Relaxed structures: amorphous Si79N11B10 at 2.330 g/cm³

A learned potential made each cell by melting and quenching, and DFT then relaxed it at 0 K.

A cell of the glass, at a fixed density (B10N10Si77), relaxed in r2SCAN+rVV10:
97
Lattice="11.977 0 0 0 11.977 0 0 0 11.977" pbc="T T T"
Si 4.699 4.468 0.03
N 5.92 7.366 0.062
Si 11.607 0.598 0.203
Si 8.976 5.62 0.231
N 3.772 6.007 0.159
B 4.405 7.286 0.239
N 3.634 8.487 0.303
B 7.988 10.247 0.319
Si 1.959 1.084 0.364
N 1.381 6.87 0.439
Si 4.453 10.089 0.427
Si 6.669 5.685 0.476
B 2.369 5.791 0.48
Si 9.807 9.34 0.545
Si 7.124 2.041 0.674
N 2.014 4.471 0.939
Si 6.494 9 0.947
Si 1.674 10.82 1.03
Si 9.016 3.448 1.121
Si 0.311 4.061 1.199
Si 7.793 11.901 1.461
Si 0.076 6.348 1.573
Si 3.318 3.518 1.685
Si 9.88 7.262 1.674
Si 11.48 10.566 2.008
B 2.4 1.807 2.184
Si 5.22 11.595 2.261
N 6.445 8.614 2.708
Si 10.838 0.732 2.834
Si 6.159 2.292 2.835
Si 6.755 5.21 2.822
Si 0.64 2.482 2.935
Si 2.955 10.216 2.941
B 8.779 0.588 3.164
Si 3.392 0.575 3.432
Si 8.644 3.787 3.47
Si 4.746 4.101 3.454
Si 7.314 7.326 3.607
B 9.336 7.371 3.616
Si 6.048 10.001 3.763
B 7.812 1.875 3.886
Si 0.535 5.955 3.937
B 11.28 10.937 4.077
Si 9.866 9.246 4.207
Si 8.191 10.843 4.264
Si 10.155 5.753 4.549
B 9.871 11.929 4.458
Si 2.027 7.702 4.694
Si 1.305 3.806 4.786
Si 3.617 3.565 5.46
Si 6.309 6.935 5.734
Si 3.719 1.212 5.755
Si 7.565 1.208 5.794
Si 0.295 10.929 5.923
Si 3.89 6.95 5.953
B 9.1 11.902 5.953
Si 5.491 10.094 6.125
Si 9.202 9.626 6.387
Si 1.426 8.978 6.593
Si 5.663 0.332 6.821
Si 1.711 0.591 6.829
Si 0.58 2.698 6.75
Si 10.406 5.457 6.99
Si 7.173 8.719 7.044
Si 8.018 3.028 7.074
Si 6.883 5.126 7.111
Si 3.709 8.98 7.068
Si 3.378 5.046 7.318
Si 10.384 3.143 7.388
Si 10.394 11.27 7.39
Si 1.506 3.986 8.51
Si 8.635 5.535 8.545
Si 0.009 5.793 8.738
Si 5.219 5.213 8.798
Si 0.933 7.967 8.768
Si 2.126 11.964 9.161
Si 6.045 0.066 9.3
Si 7.837 8.65 9.31
Si 8.025 3.312 9.385
Si 3.942 8.714 9.361
N 11.718 9.051 9.534
Si 10.082 2.345 9.627
Si 9.913 11.945 9.649
N 2.352 8.049 9.842
Si 4.465 3.337 10.026
Si 2.35 2.202 10.103
Si 5.882 7.425 10.057
Si 4.143 10.942 10.13
Si 10.112 6.142 10.209
Si 10.202 8.465 10.264
Si 0.485 10.46 10.285
Si 7.841 10.795 10.266
Si 6.344 2.111 10.427
N 11.202 11.534 10.826
Si 2.061 8.244 11.573
N 1.291 9.766 11.675
Si 10.862 2.77 11.826

A cell of the glass, at a fixed density (B10N12Si80), relaxed in r2SCAN+rVV10:
102
Lattice="12.1601 0 0 0 12.1601 0 0 0 12.1601" pbc="T T T"
Si 1.746 1.176 0.069
Si 5.71 6.86 0.236
Si 5.839 9.514 0.202
Si 8.24 4.02 0.405
Si 11.204 11.156 0.397
Si 11.553 1.287 0.536
Si 8.042 6.406 0.721
Si 2.661 8.555 0.811
N 7.391 0.292 0.919
Si 2.138 4.217 0.94
Si 4.506 4.219 0.934
Si 2.797 10.916 0.928
B 5.686 2.527 1
Si 0.482 7.396 1.109
Si 7.611 10.729 1.103
N 7.15 2.944 1.318
B 4.645 8.224 1.286
Si 10.137 2.901 1.457
Si 8.141 1.589 1.831
N 11.526 10.353 1.885
Si 2.527 2.247 2.066
Si 0.844 5.535 2.38
Si 11.16 8.718 2.451
Si 4.705 1.678 2.654
Si 8.333 6.507 2.988
Si 3.483 11.831 3.004
Si 4.647 5.081 3.098
B 0.096 10.499 3.126
Si 11.209 4.168 3.185
Si 5.167 8.557 3.195
N 1.396 1.79 3.316
Si 7.235 9.914 3.276
B 1.607 0.39 3.403
Si 9.102 8.544 3.742
Si 6.213 6.635 3.778
N 0.03 9.189 3.796
N 0.577 11.652 3.816
Si 2.526 5.724 3.979
Si 8.671 1.201 4.177
Si 9.231 4.839 4.297
Si 0.422 2.737 4.426
Si 5.208 3.225 4.371
N 3.959 8.794 4.515
Si 7.574 3.201 4.75
Si 7.389 11.569 4.843
Si 3.739 10.482 4.947
Si 10.848 1.343 5.379
Si 3.234 7.435 5.417
Si 2.204 3.988 5.528
Si 11.881 9.371 5.474
Si 0.131 11.654 5.537
B 4.185 3.719 6.043
Si 6.654 6.968 6.019
Si 9.767 8.694 6.107
Si 5.612 11.185 6.22
Si 8.875 6.022 6.295
Si 4.663 5.728 6.552
N 10.237 7.05 6.673
Si 2.109 10.919 6.674
Si 1.572 8.602 6.783
Si 7.903 3.419 7.044
Si 11.904 6.907 6.999
Si 6.256 9.064 7.113
Si 0.982 4.93 7.249
Si 9.912 2.22 7.341
Si 4.812 2.631 7.575
N 8.486 4.976 7.64
N 6.522 2.943 7.951
Si 8.408 9.317 8.013
Si 5.002 0.339 8.06
N 0.546 7.973 8.116
Si 11.633 3.525 8.257
Si 4.373 6.297 8.777
Si 3.013 11.542 8.758
Si 4.811 8.635 8.935
B 8.296 5.447 8.961
Si 9.975 0.768 9.15
Si 0.211 1.483 9.154
B 7.13 2.451 9.179
Si 2.228 5.42 9.228
Si 8.35 7.429 9.459
Si 3.625 3.195 9.606
Si 8.573 11.104 9.621
Si 6.743 0.536 9.734
Si 1.001 7.474 9.73
B 3.738 10.061 9.823
B 1.724 0.411 9.932
Si 7.651 4.024 10.285
Si 5.323 4.745 10.319
B 2.169 2.018 10.426
Si 11.358 4.415 10.434
Si 6.382 8.095 10.524
Si 10.684 2.196 10.794
Si 2.245 9.155 10.752
Si 1.389 3.81 10.935
Si 11.534 6.725 11.248
Si 0.994 11.114 11.235
Si 9.449 7.739 11.471
Si 4.48 11.148 11.487
Si 9.274 10.121 11.725
N 4.997 5.364 11.897
Si 5.989 0.811 12.009

A cell of the glass, at a fixed density (B10N10Si77), relaxed in r2SCAN+rVV10:
97
Lattice="11.977 0 0 0 11.977 0 0 0 11.977" pbc="T T T"
Si 9.212 5.413 0.073
Si 5.548 0.092 0.238
Si 3.626 10.844 0.2
Si 9.087 0.906 0.297
Si 0.639 1.526 0.391
B 2.656 4.524 0.636
B 3.514 2.984 0.692
Si 2.2 7.86 0.66
Si 6.856 8.945 0.887
Si 9.204 3.235 1.057
B 3.274 6.096 1.14
Si 6.96 3.162 1.4
Si 11.956 7.473 1.468
B 2.756 9.649 1.532
Si 10.166 8.901 1.668
Si 8.384 7.37 1.758
Si 6.142 1.111 2.176
N 5.846 9.368 2.249
Si 9.415 0.358 2.549
Si 4.21 2.42 2.539
B 4.044 6.73 2.641
Si 4.177 8.769 2.689
Si 0.455 2.099 2.802
Si 1.408 10.304 2.887
Si 10.967 10.674 2.946
Si 10.143 2.492 3.124
Si 11.464 5.889 3.156
Si 5.941 3.775 3.337
Si 1.17 4.366 3.424
B 6.183 10.125 3.389
Si 7.418 11.705 3.601
Si 0.851 8.089 3.781
Si 5.447 5.94 3.875
Si 2.512 6.377 3.875
Si 7.698 6.808 4.061
Si 1.439 0.323 4.307
Si 3.352 1.616 4.532
Si 9.69 5.7 4.75
Si 4.652 9.955 4.761
Si 7.046 2.959 5.245
Si 9.405 3.407 5.173
Si 10.715 10.059 5.174
B 11.624 8.379 5.321
Si 4.673 0.159 5.707
Si 6.945 0.683 5.686
Si 0.803 4.01 5.694
Si 4.811 4.893 5.952
Si 2.974 3.323 6.098
Si 2.371 7.109 6.172
Si 7.518 7.941 6.185
Si 10.774 6.991 6.434
N 6.211 3.918 6.476
Si 1.07 9.065 6.64
N 10.195 2.813 6.659
Si 5.442 8.869 6.665
Si 1.379 11.424 6.677
B 11.619 2.905 6.915
Si 0.682 5.812 7.188
Si 9.89 10.652 7.292
Si 4.368 6.803 7.44
Si 8.238 0.301 7.621
B 6.969 4.437 7.573
Si 9.31 8.364 7.617
Si 3.487 11.804 7.696
Si 6.715 6.391 7.762
Si 9.108 2.465 7.984
N 0.316 2.574 8.168
Si 2.101 2.927 8.266
N 8.005 3.793 8.292
Si 5.082 10.304 8.495
Si 11.799 11.376 8.497
Si 0.478 9.116 8.976
Si 1.714 4.993 9.137
N 9.145 7.772 9.267
Si 6.81 11.722 9.377
Si 3.325 1.356 9.464
N 9.851 3.049 9.487
B 8.797 4.133 9.508
Si 3.447 6.372 9.551
N 11.358 0.571 9.738
Si 11.427 2.33 9.695
Si 7.765 6.819 9.79
Si 10.648 8.082 10.152
Si 5.534 1.578 10.305
Si 2.246 8.228 10.292
N 8.47 5.261 10.408
Si 4.25 9.375 10.41
Si 5.939 7.766 11.14
N 0.237 2.838 11.177
Si 0.989 4.459 11.316
Si 11.051 0.052 11.405
Si 4.628 5.832 11.532
Si 10.044 9.909 11.546
Si 7.813 10.921 11.458
Si 11.334 6.217 11.554
Si 5.31 3.532 11.748
Si 2.852 1.162 11.765

A cell of the glass, at a fixed density (B10N12Si81), relaxed in r2SCAN+rVV10:
103
Lattice="12.205 0 0 0 12.205 0 0 0 12.205" pbc="T T T"
Si 11.9 5.934 0.22
Si 9.147 3.839 0.35
N 8.717 10.254 0.302
Si 4.628 12.025 0.361
Si 2.367 2.891 0.553
Si 10.728 2 0.676
Si 1.994 8.532 0.759
Si 6.581 6.473 0.943
Si 0.963 11.483 1.005
Si 4.451 5.54 1.221
Si 5.937 1.636 1.267
Si 10.184 7.201 1.31
Si 3.936 9.934 1.422
N 0.107 4.919 1.579
Si 5.995 8.696 1.628
Si 0.366 3.218 1.681
Si 9.042 11.078 1.822
Si 11.124 0.013 1.882
Si 4.31 3.253 1.879
Si 8.62 5.534 1.874
Si 7.748 0.753 2.548
Si 0.489 7.938 2.564
N 10.921 8.175 2.568
Si 2.306 10.758 2.903
Si 0.621 5.727 3.058
N 8.754 9.936 3.112
Si 3.868 6.051 3.474
Si 7.173 9.281 3.585
N 2.222 5.217 3.656
Si 9.061 4.325 3.846
Si 11.424 0.977 3.95
Si 9.975 8.917 3.856
Si 9.232 1.942 4.038
Si 0.41 2.952 4.014
B 2.264 3.854 4.099
N 6.016 10.446 4.145
Si 4.18 3.318 4.311
Si 1.499 9.048 4.295
Si 6.57 12.087 4.307
Si 11.276 4.856 4.588
B 5.141 5.015 4.755
Si 3.576 7.955 4.833
Si 3.112 11.8 4.764
Si 4.738 1.174 4.943
Si 4.633 10.012 5.126
Si 7.158 4.754 5.205
Si 11.645 9.688 5.246
Si 8.208 8.109 5.358
Si 11.781 11.913 5.84
B 8.872 1.604 6.009
Si 4.759 6.265 6.268
Si 7.668 0.029 6.396
B 7.621 6.477 6.371
Si 1.759 11.72 6.637
Si 7.796 3.088 6.759
Si 11.388 5.13 6.924
Si 5.406 0.439 7.047
Si 10.459 1.146 7.127
N 6.314 6.662 7.118
Si 7.846 9.896 7.065
Si 8.959 5.153 7.273
Si 11.531 8.659 7.278
Si 5.388 10.27 7.402
Si 12.066 2.888 7.648
B 0.137 6.814 7.708
Si 1.496 9.437 7.747
Si 1.941 1.604 7.829
B 1.758 7.282 7.889
N 4.959 1.707 8.203
Si 3.486 6.231 8.238
B 3.739 2.39 8.36
B 6.19 6.935 8.529
Si 9.845 9.737 8.486
Si 6.551 2.376 8.61
Si 9.712 12.021 8.928
N 4.846 7.028 9.06
Si 3.759 4.133 9.407
Si 8.117 5.427 9.475
N 7.348 7.021 9.485
Si 4.357 10.059 9.565
Si 7.561 0.54 9.668
Si 0.05 6.876 9.733
Si 2.025 10.465 9.744
Si 1.637 0.533 9.922
Si 11.939 3.44 9.895
Si 6.215 4.024 10.203
Si 10.973 8.807 10.406
N 10.421 0.329 10.457
Si 4.62 7.914 10.53
Si 5.891 11.382 10.693
Si 11.806 1.332 10.768
Si 1.823 4.224 10.819
Si 10.291 4.949 10.751
N 8.213 1.338 11.127
Si 6.997 7.633 11.104
B 1.246 6.138 11.157
B 9.578 1.074 11.329
Si 0.698 9.804 11.535
Si 7.251 2.641 11.834
Si 3.03 6.768 11.905
Si 9.281 8.665 11.979
Si 2.51 0.703 12.076
Si 7.051 9.902 12.074

A cell of the glass, at a fixed density (B10N10Si77), relaxed in r2SCAN+rVV10:
97
Lattice="11.977 0 0 0 11.977 0 0 0 11.977" pbc="T T T"
Si 8.342 8.286 0.014
Si 2.826 3.518 0.146
B 10.174 5.85 0.112
N 5.95 2.453 0.291
Si 7.491 5.533 0.32
Si 2.899 1.236 0.432
Si 11.172 11.561 0.353
Si 5.078 3.922 0.621
Si 2.636 8.859 0.569
N 8.727 1.392 0.699
Si 10.415 2.021 0.936
N 8.056 4.016 0.93
Si 4.317 7.333 0.934
Si 7.42 2.436 1.161
Si 9.772 4.258 1.247
Si 1.393 4.951 1.354
Si 9.982 7.362 1.53
B 7.805 7.027 1.721
Si 6.186 10.478 2.108
Si 6.161 8.102 2.217
Si 3.118 5.987 2.449
Si 10.559 10.738 2.496
Si 2.094 0.674 2.59
Si 11.648 0.823 2.674
N 6.908 2.066 2.792
Si 1.977 9.274 2.821
Si 4.727 4.384 2.854
B 8.767 6.556 3.097
Si 8.309 11.07 3.071
Si 11.548 8.713 3.168
Si 0.265 4.357 3.314
Si 9.83 4.719 3.469
Si 5.38 2.339 3.573
B 2.71 11.029 3.605
Si 4.741 11.018 3.933
Si 7.813 1.17 4.031
Si 1.107 2.271 3.999
Si 3.057 7.589 4.102
Si 5.398 7.552 4.381
Si 5.748 5.204 4.789
Si 9.087 2.978 4.925
Si 8.745 7.532 4.866
B 1.779 10.768 4.901
Si 8.226 9.844 5.057
Si 5.739 0.812 5.228
Si 0.309 5.583 5.277
Si 11.004 7.549 5.39
Si 5.908 9.55 5.446
N 0.936 10.425 5.815
Si 2.37 6.515 6.047
Si 7.489 4.219 6.079
N 10.251 2.547 6.169
Si 1.457 2.362 6.345
Si 4.057 4.946 6.398
Si 11.54 3.718 6.581
Si 7.746 6.488 6.737
Si 9.118 11.095 6.9
B 3.142 3.288 7.024
N 10.776 11.699 7.113
N 1.384 0.851 7.244
Si 0.487 11.324 7.17
Si 9.897 1.236 7.287
Si 5.07 0.384 7.435
Si 5.799 10.168 7.695
Si 5.728 5.78 7.878
Si 10.98 7.469 7.865
Si 2.681 7.557 8.125
Si 2.858 0.854 8.207
Si 6.91 3.796 8.328
Si 10.923 5.068 8.361
B 3.499 2.705 8.543
Si 8.71 7.619 8.591
Si 7.966 9.901 8.611
N 0.932 10.397 8.614
Si 0.774 8.678 8.89
Si 5.351 2.103 9.033
Si 4.493 8.838 9.053
Si 9.678 1.908 9.543
Si 8.959 4.193 9.451
Si 5.944 7.159 9.743
Si 2.094 11.224 9.654
Si 2.673 3.954 9.826
Si 0.412 4.336 10.008
Si 3.224 6.231 10.015
B 7.949 7.043 10.45
Si 11.598 2.261 10.776
B 9.018 5.746 10.778
Si 3.745 10.08 10.897
Si 7.817 10.392 10.95
Si 1.417 7.689 10.95
Si 1.049 0.489 11.218
Si 9.107 0.346 11.311
Si 5.13 1.252 11.329
B 5.002 6.346 11.333
Si 0.118 5.906 11.663
N 5.864 5.227 11.775
Si 5.741 11.046 11.796

A cell of the glass, at a fixed density (B10N12Si81), relaxed in r2SCAN+rVV10:
103
Lattice="12.205 0 0 0 12.205 0 0 0 12.205" pbc="T T T"
Si 1.829 2.42 0.029
Si 10.539 4.811 0.094
Si 1.473 8.372 0.23
Si 10.697 10.649 0.376
Si 0.915 10.703 0.424
Si 9.405 3 0.996
Si 4.028 2.883 1.076
N 6.399 11.552 1.083
Si 4.391 5.212 1.255
N 10.656 1.837 1.514
Si 9.947 8.687 1.523
Si 7.439 0.695 1.631
Si 9.89 0.221 1.843
Si 0.151 2.386 1.778
Si 6.747 5.985 1.814
Si 4.16 8.543 1.841
Si 11.992 4.723 1.946
Si 0.999 6.8 1.96
N 5.894 8.909 2.111
B 7.177 8.335 2.202
N 8.427 9.004 2.442
Si 5.831 10.655 2.447
Si 3.181 6.581 2.645
Si 8.253 4.295 2.685
Si 1.529 11.246 2.655
Si 11.625 8.12 3.034
Si 3.605 10.401 3.077
Si 1.521 1.306 3.39
Si 3.859 1.971 3.366
Si 10.338 4.767 3.705
N 6.932 11.072 3.71
B 9.872 11.789 3.747
Si 8.486 10.297 3.768
Si 6.803 0.658 4
Si 6.886 6.621 4.178
Si 0.567 9.708 4.258
Si 4.517 3.86 4.635
Si 10.618 6.837 4.641
Si 6.877 4.287 4.666
B 4.923 0.874 4.803
Si 9.04 1.114 4.809
Si 3.445 5.878 4.804
Si 11.265 11.242 5.016
Si 5.09 7.49 5.298
Si 3.79 9.423 5.279
N 8.649 9.406 5.279
Si 1.019 0.303 5.441
Si 10.306 3.11 5.436
Si 8.61 7.654 5.379
Si 4.297 11.571 6.038
Si 1.583 5.49 6.199
B 1.064 8.92 6.181
Si 4.397 2.225 6.266
Si 12.169 7.138 6.311
N 2.573 8.672 6.333
Si 0.356 3.348 6.544
Si 9.412 10.288 6.59
B 2.416 11.863 6.657
Si 7.674 3.928 6.933
Si 8.943 0.326 6.977
N 9.457 3.645 6.975
N 0.412 9.851 7.241
Si 2.046 1.781 7.338
B 11.373 10.478 7.268
Si 5.516 7.42 7.57
N 2.465 6.088 7.653
Si 8.695 6.99 7.681
Si 3.171 7.718 7.693
Si 6.052 2.448 7.886
Si 10.838 4.04 8.069
Si 10.885 6.406 8.181
Si 1.643 10.746 8.163
Si 5.276 11.243 8.223
Si 7.092 0.477 8.309
Si 6.872 5.672 8.339
Si 8.821 9.125 8.544
Si 10.664 12.044 8.523
B 2.459 5.298 8.785
Si 6.414 9.244 8.767
Si 0.785 0.453 9.156
Si 2.529 3.351 9.254
Si 2.461 8.935 9.549
Si 4.656 2.368 9.766
N 10.029 9.215 9.861
N 9.634 11.65 9.938
Si 10.852 7.657 10.2
Si 4.372 0.009 10.277
Si 8.082 0.195 10.393
Si 11.617 3.953 10.36
B 2.025 5.428 10.458
Si 0.983 7.333 10.463
Si 6.078 5.344 10.621
B 10.089 10.441 10.626
B 1.334 3.763 10.788
Si 6.121 8.95 11.101
Si 2.015 0.225 11.201
Si 3.858 5.99 11.254
Si 3.845 8.334 11.489
Si 5.804 3.162 11.6
Si 6.301 11.257 11.577
Si 7.777 1.972 11.928
Si 7.283 6.984 11.87
Si 9.623 6.956 12.061
